Relaxed structures: Pm-3m CsCl(110) on Pm-3m Ca3SnO(110)

4 cells of CsCl(110) on 3 of Ca3SnO(110), with [001] along [1-11]; the film is strained by +1.8% and +1.8% in the plane and −1.2% along its normal. The learned potential PET-MAD placed the film on the substrate, for up to three pairs of terminations. DFT then relaxed up to 6 Å on each side of the interface, with the rest of the substrate held and the rest of the film rigid, and the same atoms of each slab alone.

The interface (63 Ca, 28 Cl, 28 Cs, 21 O and 21 Sn atoms), relaxed in r2SCAN+rVV10:
161
Lattice="4.8088 6.8006 0 -9.6175 6.8006 0 0 0 56" pbc="T T F"
Ca -7.22 5.445 6.558
Ca -2.411 5.445 6.558
Ca 2.397 5.445 6.558
Ca -0.003 3.309 7.868
O -2.411 3.603 7.912
O 2.398 3.603 7.912
Ca -4.812 10.11 7.868
Ca -0.003 10.11 7.868
O -2.411 10.403 7.912
Sn -4.813 6.731 7.964
Sn -0.004 6.731 7.964
Sn -4.813 13.532 7.964
Ca -7.214 8.42 9.4
Ca -2.405 8.42 9.4
Ca 2.404 8.42 9.4
Ca -2.405 5.021 9.743
Ca 2.404 5.021 9.743
Ca -2.405 11.822 9.743
Ca -0.001 0.031 11.305
Sn -0.003 3.364 11.322
O -7.216 6.799 11.335
Ca -4.81 6.832 11.305
O -2.407 6.799 11.335
Ca -0.001 6.832 11.305
O 2.401 6.799 11.335
Sn -4.811 10.164 11.322
Sn -0.003 10.164 11.322
Ca -2.404 1.7 12.994
Ca -7.213 5.1 12.994
Ca -2.404 5.101 12.994
Ca 2.404 5.1 12.994
Ca -7.213 8.501 12.994
Ca -2.404 8.501 12.994
Sn 0 0 14.694
Ca -4.809 3.4 14.694
O -2.404 3.4 14.694
Ca 0 3.4 14.694
O 2.404 3.4 14.694
Sn -4.809 6.801 14.694
Sn 0 6.801 14.694
Ca -4.809 10.201 14.694
O -2.404 10.201 14.694
Ca -2.404 1.7 16.394
Ca -7.213 5.1 16.394
Ca -2.404 5.101 16.394
Ca 2.404 5.1 16.394
Ca -7.213 8.501 16.394
Ca -2.404 8.501 16.394
Ca 0 0 18.094
Sn -4.809 3.4 18.094
Sn 0 3.4 18.094
O -7.213 6.801 18.094
Ca -4.809 6.801 18.094
O -2.404 6.801 18.094
Ca 0 6.801 18.094
O 2.404 6.801 18.094
Sn -4.809 10.201 18.094
Ca -2.404 1.7 19.794
Ca -7.213 5.101 19.794
Ca -2.404 5.101 19.794
Ca 2.404 5.1 19.794
Ca -7.213 8.501 19.794
Ca -2.404 8.501 19.794
Sn 0 0 21.495
Ca -4.809 3.4 21.495
O -2.404 3.4 21.495
Ca 0 3.4 21.495
O 2.404 3.4 21.495
Sn -4.809 6.801 21.495
Sn 0 6.801 21.495
Ca -4.809 10.201 21.495
O -2.404 10.201 21.495
Ca -2.404 1.7 23.195
Ca -7.213 5.1 23.195
Ca -2.404 5.101 23.195
Ca 2.404 5.1 23.195
Ca -7.213 8.501 23.195
Ca -2.404 8.501 23.195
O -7.222 6.795 24.843
Sn -4.817 10.173 24.827
Sn -0.006 3.352 24.927
Ca -4.804 6.836 24.886
O -2.383 6.784 24.886
Ca 0.017 6.838 24.905
O 2.412 6.8 24.893
Ca 4.805 6.798 24.877
Sn 0.035 10.165 24.878
Ca -2.38 11.824 26.383
Ca -2.359 5.004 26.493
Ca 2.366 5.04 26.489
Ca -2.381 8.386 26.74
Ca -7.275 8.421 26.767
Ca 2.484 8.401 26.809
Ca -4.815 10.129 28.038
O -2.376 10.294 28.076
O 2.434 3.545 28.201
Sn -4.891 6.795 28.178
Ca 0.02 10.074 28.18
Sn -4.757 13.481 28.328
O -2.413 3.619 28.394
Sn 0.077 6.765 28.355
Ca 0.061 3.349 28.455
Ca -7.079 5.103 29.537
Ca -2.541 5.634 29.616
Ca 2.491 5.213 29.76
Cs -2.504 2.3 31.203
Cl 0.851 3.408 31.416
Cl -1.402 10.361 31.696
Cs -4.584 9.199 31.907
Cs -7.947 7.013 32.11
Cl -3.316 6.006 32.267
Cl 3.285 6.062 32.387
Cs -0.117 6.476 32.496
Cs -4.962 4.549 34.849
Cl -6.178 7.993 34.943
Cl -3.755 11.351 35.018
Cs 2.27 4.458 35.109
Cs -0.344 1.182 35.179
Cl -1.26 4.54 35.165
Cs -2.587 7.954 35.193
Cl 1.026 8.052 35.165
Cs -2.575 2.866 37.933
Cl 1.032 2.866 37.933
Cs -7.384 6.266 37.933
Cl -3.777 6.266 37.933
Cs -0.171 6.266 37.933
Cl 3.436 6.266 37.933
Cs -4.979 9.666 37.933
Cl -1.373 9.666 37.933
Cs -0.171 1.165 40.793
Cs -4.979 4.566 40.793
Cl -1.373 4.566 40.793
Cs 2.234 4.566 40.793
Cl -6.182 7.966 40.793
Cs -2.575 7.966 40.793
Cl 1.032 7.966 40.793
Cl -3.777 11.366 40.793
Cs -2.575 2.866 43.653
Cl 1.032 2.866 43.653
Cs -7.384 6.266 43.653
Cl -3.777 6.266 43.653
Cs -0.171 6.266 43.653
Cl 3.436 6.266 43.653
Cs -4.979 9.666 43.653
Cl -1.373 9.666 43.653
Cs -0.159 1.173 46.523
Cs -4.968 4.574 46.523
Cl -1.381 4.56 46.529
Cs 2.245 4.574 46.523
Cl -6.19 7.961 46.529
Cs -2.564 7.974 46.523
Cl 1.023 7.961 46.529
Cl -3.785 11.361 46.529
Cs -2.575 2.865 49.373
Cl 1.03 2.863 49.364
Cs -7.383 6.266 49.373
Cl -3.778 6.263 49.364
Cs -0.17 6.266 49.373
Cl 3.435 6.263 49.364
Cs -4.979 9.666 49.373
Cl -1.374 9.664 49.364

The strained slab of Pm-3m CsCl(110) alone (28 Cl and 28 Cs atoms), relaxed in r2SCAN+rVV10:
56
Lattice="4.8088 6.8006 0 -9.6175 6.8006 0 0 0 30.24" pbc="T T F"
Cs -2.547 2.829 6.533
Cs -7.355 6.229 6.533
Cs -0.142 6.229 6.533
Cs -4.951 9.63 6.533
Cl 1.056 2.827 6.557
Cl -3.753 6.228 6.557
Cl 3.46 6.228 6.557
Cl -1.348 9.628 6.557
Cs -0.141 1.127 9.393
Cs -4.95 4.527 9.393
Cl -1.345 4.526 9.373
Cs 2.263 4.527 9.393
Cl -6.154 7.926 9.373
Cs -2.546 7.927 9.393
Cl 1.059 7.926 9.373
Cl -3.749 11.327 9.373
Cs -2.545 2.827 12.267
Cl 1.061 2.827 12.267
Cs -7.354 6.227 12.267
Cl -3.747 6.227 12.267
Cs -0.141 6.227 12.267
Cl 3.466 6.227 12.267
Cs -4.95 9.627 12.267
Cl -1.343 9.627 12.267
Cs -0.141 1.126 15.127
Cs -4.95 4.527 15.127
Cl -1.343 4.527 15.127
Cs 2.263 4.527 15.127
Cl -6.152 7.927 15.127
Cs -2.545 7.927 15.127
Cl 1.061 7.927 15.127
Cl -3.747 11.327 15.127
Cs -2.545 2.827 17.986
Cl 1.061 2.827 17.986
Cs -7.354 6.227 17.986
Cl -3.747 6.227 17.986
Cs -0.141 6.227 17.986
Cl 3.466 6.227 17.986
Cs -4.95 9.627 17.986
Cl -1.343 9.627 17.986
Cs -0.129 1.134 20.857
Cs -4.938 4.535 20.857
Cl -1.351 4.521 20.863
Cs 2.275 4.535 20.857
Cl -6.16 7.922 20.863
Cs -2.534 7.935 20.857
Cl 1.053 7.922 20.863
Cl -3.756 11.322 20.863
Cs -2.545 2.826 23.707
Cl 1.06 2.824 23.698
Cs -7.354 6.227 23.707
Cl -3.748 6.224 23.698
Cs -0.14 6.227 23.707
Cl 3.465 6.224 23.698
Cs -4.949 9.627 23.707
Cl -1.344 9.624 23.698
